Relaxed point defects in Ag2GeO3 (P212121)

Each is one defect in a periodic cell, named by the atoms that it adds and removes. Nearby atoms may have rearranged, and its site needn't be the most stable one. Unless it was free, the lattice is the bulk crystal's, which may come from another functional.

One interstitial Cl atom (Ag32ClGe16O48, charge -1), relaxed in r2SCAN:
97
Lattice="9.3054 6.9873 0 9.3054 -6.9873 0 0 6.9873 -10.5697" pbc="T T T"
O 7.543 4.182 -10.316
O 12.232 4.155 -10.273
O 7.763 11.094 -10.18
O 12.356 11.083 -10.158
O 7.956 1.211 -10.125
O 3.221 8.194 -10.052
Ge 6.856 2.622 -9.994
Ge 11.416 2.639 -9.97
O 12.706 8.138 -9.926
O 8.079 8.166 -9.902
Ge 11.589 9.549 -9.867
Ge 6.948 9.574 -9.887
Ag 1.883 6.095 -9.35
Ag 16.032 6.196 -9.341
Ag 6.576 6.1 -9.239
Ag 11.22 6.076 -9.234
O 10.094 2.543 -8.828
O 6.101 2.518 -8.398
Ag 14.126 4.538 -8.418
O 6.2 9.508 -8.315
O 10.757 9.461 -8.321
Ag 4.604 4.202 -8.211
Ag 9.17 4.327 -8.151
Ag 9.245 11.181 -8.225
Ag 9.349 0.748 -7.849
Ag 4.813 7.624 -7.703
Ag 9.411 7.725 -7.67
Ag 14.12 7.732 -7.732
O 3.186 5.869 -7.622
O 17.229 5.965 -7.558
Cl 12.642 2.739 -7.5
O 7.913 6.006 -7.521
O 12.573 6.122 -7.522
Ag 2.814 2.539 -6.626
Ag 7.446 2.612 -6.631
Ag 7.419 9.594 -6.6
Ge 11.649 -1.09 -6.085
Ge 7.091 -0.908 -6.006
O 1.249 4.474 -5.966
Ge 7.074 6.064 -5.967
Ge 11.753 6.109 -5.97
O 5.938 4.663 -5.945
O 10.639 4.701 -5.887
O 15.204 4.73 -5.89
O 10.608 0.299 -5.849
O 6.343 0.65 -5.768
O 6.258 7.58 -5.714
O 10.909 7.622 -5.722
Ag 11.725 2.073 -5.303
O 3.961 2.868 -4.858
O 8.637 2.891 -4.831
O 17.798 2.862 -4.8
O 3.55 5.776 -4.755
O 8.271 -1.202 -4.688
O 8.26 5.788 -4.656
Ge 9.364 -2.627 -4.619
Ge 4.731 4.415 -4.635
Ge 9.439 4.425 -4.587
O 12.925 5.898 -4.619
Ge 14.115 4.559 -4.468
O 13.382 3 -4.305
Ag 5.177 0.94 -3.997
Ag 14.376 0.866 -3.956
Ag 9.707 7.881 -4.006
Ag 9.652 0.844 -3.925
O 10.227 -2.491 -3.092
O 5.541 4.536 -3.073
O 5.705 -2.23 -2.956
Ag 2.426 2.72 -2.966
O 10.235 4.576 -3.022
Ag 7.067 2.839 -2.885
Ag 16.297 2.812 -2.874
Ag 11.671 2.791 -2.624
Ag 11.535 -0.791 -2.444
Ag 6.897 6.251 -2.424
Ag 11.579 6.342 -2.391
Ag 6.959 -0.579 -2.333
O 3.845 1 -2.292
O 17.636 0.989 -2.349
O 13.001 0.865 -2.232
O 8.375 1.079 -2.175
Ag 8.887 -2.59 -1.373
Ag 13.511 -2.614 -1.364
Ag 8.895 4.429 -1.351
Ag 13.589 4.484 -1.293
O 10.411 -4.68 -0.925
Ge 9.217 -6.01 -0.816
Ge 9.25 0.9 -0.653
Ge 13.864 0.851 -0.699
Ge 4.535 0.966 -0.668
O 14.932 2.298 -0.712
O 5.715 2.336 -0.606
O 10.392 2.293 -0.615
O 9.98 6.42 -0.508
O 14.71 -0.651 -0.43
O 10.033 -0.637 -0.446
O 5.32 -0.554 -0.332

One interstitial Cl atom (Ag32ClGe16O48, charge +1), loosely relaxed in r2SCAN:
97
Lattice="9.3054 6.9873 0 9.3054 -6.9873 0 0 6.9873 -10.5697" pbc="T T T"
O 7.372 4.121 -10.407
O 7.693 11.073 -10.101
O 12.514 11.188 -10.098
O 12.532 3.977 -10.045
O 8.249 8.16 -10.021
O 8.038 1.217 -9.934
Ge 6.82 2.546 -9.937
O 3.436 8.086 -9.929
O 12.714 8.276 -9.938
Ge 6.997 9.484 -9.898
Ge 11.601 9.724 -9.882
Ge 11.606 2.514 -9.839
Cl 9.727 5.054 -9.518
Ag 11.551 6.456 -9.477
Ag 15.835 6.071 -9.286
Ag 1.908 6.097 -9.239
Ag 6.635 6.053 -9.228
O 10.752 9.523 -8.352
O 10.833 2.273 -8.271
O 6.048 2.456 -8.344
O 6.18 9.329 -8.344
Ag 13.926 4.15 -8.169
Ag 9.208 11.212 -8.182
Ag 4.621 4.233 -8.125
Ag 9.327 0.696 -7.699
Ag 4.758 7.651 -7.733
Ag 9.351 7.728 -7.702
Ag 14.067 7.692 -7.657
Ag 9.06 3.746 -7.612
O 12.557 6.024 -7.565
O 3.241 5.965 -7.513
O 7.856 6.003 -7.45
O 17.157 5.994 -7.537
Ag 12.123 2.526 -6.596
Ag 2.753 2.586 -6.606
Ag 7.411 9.546 -6.61
Ag 7.156 2.464 -6.433
Ge 7.035 -0.977 -5.975
Ge 11.674 -0.944 -5.992
O 15.181 4.628 -5.985
Ge 11.694 6.082 -6.016
O 1.213 4.661 -5.946
O 5.85 4.715 -5.907
O 10.549 4.689 -5.894
Ge 7.001 6.11 -5.925
O 10.863 7.6 -5.788
O 6.189 0.518 -5.666
O 10.91 0.602 -5.732
O 6.204 7.645 -5.671
O 17.859 2.832 -4.857
O 3.927 2.831 -4.837
O 8.537 2.926 -4.843
O 13.19 2.888 -4.823
O 12.878 5.81 -4.685
Ge 9.354 -2.628 -4.609
O 12.808 -1.251 -4.611
O 8.203 -1.238 -4.633
Ge 4.699 4.371 -4.576
Ge 14.018 4.412 -4.621
Ge 9.348 4.458 -4.566
O 8.179 5.826 -4.59
Ag 9.718 0.948 -4.044
Ag 14.32 0.89 -3.962
Ag 9.732 7.859 -3.982
Ag 5.066 0.852 -3.907
O 14.897 4.497 -3.098
O 10.186 -2.557 -3.049
O 5.539 4.498 -3.032
O 10.174 4.538 -3.015
Ag 2.393 2.698 -2.86
Ag 16.306 2.69 -2.934
Ag 7.026 2.795 -2.855
Ag 11.731 2.865 -2.895
Ag 11.579 -0.781 -2.688
Ag 6.965 -0.701 -2.369
Ag 11.564 6.244 -2.383
Ag 6.861 6.301 -2.375
O 12.974 0.997 -2.294
O 8.466 1.114 -2.313
O 3.758 0.957 -2.208
O 17.727 1 -2.237
Ag 8.794 -2.725 -1.406
Ag 13.535 -2.682 -1.313
Ag 13.636 4.422 -1.334
Ag 8.82 4.472 -1.304
O 10.601 -0.202 -0.826
Ge 13.819 0.872 -0.752
Ge 9.41 1.107 -0.827
Ge 9.239 -6.069 -0.674
Ge 4.629 0.871 -0.673
O 5.806 2.241 -0.65
O 14.993 2.203 -0.723
O 10.425 2.593 -0.668
O 10.418 -4.704 -0.607
O 5.498 -0.626 -0.451
O 14.554 -0.673 -0.421
O 10.016 6.366 -0.411

One interstitial Cl atom (Ag32ClGe16O48, atomic moments summing to 1 μB), loosely relaxed in r2SCAN:
97
Lattice="9.3054 6.9873 0 9.3054 -6.9873 0 0 6.9873 -10.5697" pbc="T T T"
O 12.438 4.203 -10.332
O 7.873 1.151 -10.163
O 7.65 4.119 -10.183
O 12.312 11.022 -10.23
O 7.703 11.06 -10.188
Ge 6.827 2.591 -10.012
O 12.685 8.136 -9.959
O 3.355 8.255 -9.955
Ge 11.596 2.724 -9.911
O 8.026 8.129 -9.908
Ge 6.898 9.543 -9.903
Ge 11.516 9.494 -9.907
Ag 2.06 5.785 -9.426
Ag 15.841 6.085 -9.354
Ag 6.518 6.089 -9.276
Ag 11.222 6.052 -9.237
O 5.935 2.497 -8.487
O 6.038 9.471 -8.365
Cl 9.89 0.229 -8.321
O 10.957 3.009 -8.306
Ag 13.931 4.294 -8.263
O 10.724 9.486 -8.336
Ag 9.149 4.277 -8.214
Ag 9.21 11.157 -8.157
Ag 4.583 4.24 -8.149
Ag 4.736 7.748 -7.735
Ag 9.387 7.725 -7.673
Ag 14.05 7.675 -7.74
O 16.928 5.61 -7.628
O 3.39 6.003 -7.46
O 7.866 6.033 -7.534
O 12.554 5.982 -7.509
Ag 2.789 2.596 -6.629
Ag 7.063 2.723 -6.628
Ag 12.212 2.733 -6.611
Ag 7.366 9.598 -6.643
Ag 9.514 1.734 -6.548
Ge 7.01 -1.006 -6.048
O 1.33 4.724 -5.963
Ge 7.053 6.138 -5.972
Ge 11.72 6.09 -5.964
Ge 11.828 -0.913 -5.919
O 15.13 4.626 -5.881
O 5.93 4.731 -5.947
O 10.538 4.733 -5.918
O 6.267 0.557 -5.796
O 10.944 7.638 -5.754
O 6.241 7.653 -5.699
O 11.234 0.643 -5.39
O 4.047 2.81 -4.914
O 8.545 2.922 -4.938
O 17.926 2.874 -4.946
O 8.258 -1.2 -4.754
Ge 9.411 -2.582 -4.683
O 13.188 2.871 -4.736
Ge 4.813 4.341 -4.59
Ge 9.357 4.449 -4.604
O 3.638 5.684 -4.553
O 8.216 5.836 -4.628
O 12.849 5.798 -4.584
Ge 14 4.399 -4.535
Ag 5.127 0.869 -4
Ag 14.329 0.874 -3.964
Ag 9.78 7.937 -4.016
Ag 9.789 0.731 -3.826
O 10.201 -2.538 -3.101
O 5.738 4.419 -3.092
O 10.177 4.443 -3.053
O 14.913 4.484 -3.028
Ag 7.108 2.669 -2.851
Ag 11.648 2.732 -2.88
Ag 16.376 2.732 -2.937
Ag 2.427 2.784 -2.891
Ag 11.549 6.282 -2.492
Ag 6.879 -0.766 -2.416
Ag 6.946 6.338 -2.416
Ag 11.611 -0.89 -2.327
O 12.956 0.957 -2.274
O 3.766 1.051 -2.295
O 17.791 1.082 -2.32
O 8.364 0.904 -2.221
Ag 8.861 -2.615 -1.371
Ag 13.685 -2.639 -1.426
Ag 13.506 4.404 -1.382
Ag 8.879 4.395 -1.334
Ge 13.843 0.922 -0.754
O 14.911 2.374 -0.753
Ge 9.251 -6.034 -0.718
Ge 9.199 0.834 -0.661
Ge 4.525 0.928 -0.707
O 10.327 2.237 -0.652
O 5.743 2.257 -0.672
O 10.147 6.429 -0.662
O 10.313 -4.587 -0.559
O 14.723 -0.568 -0.55
O 10.015 -0.683 -0.418
O 5.262 -0.628 -0.425
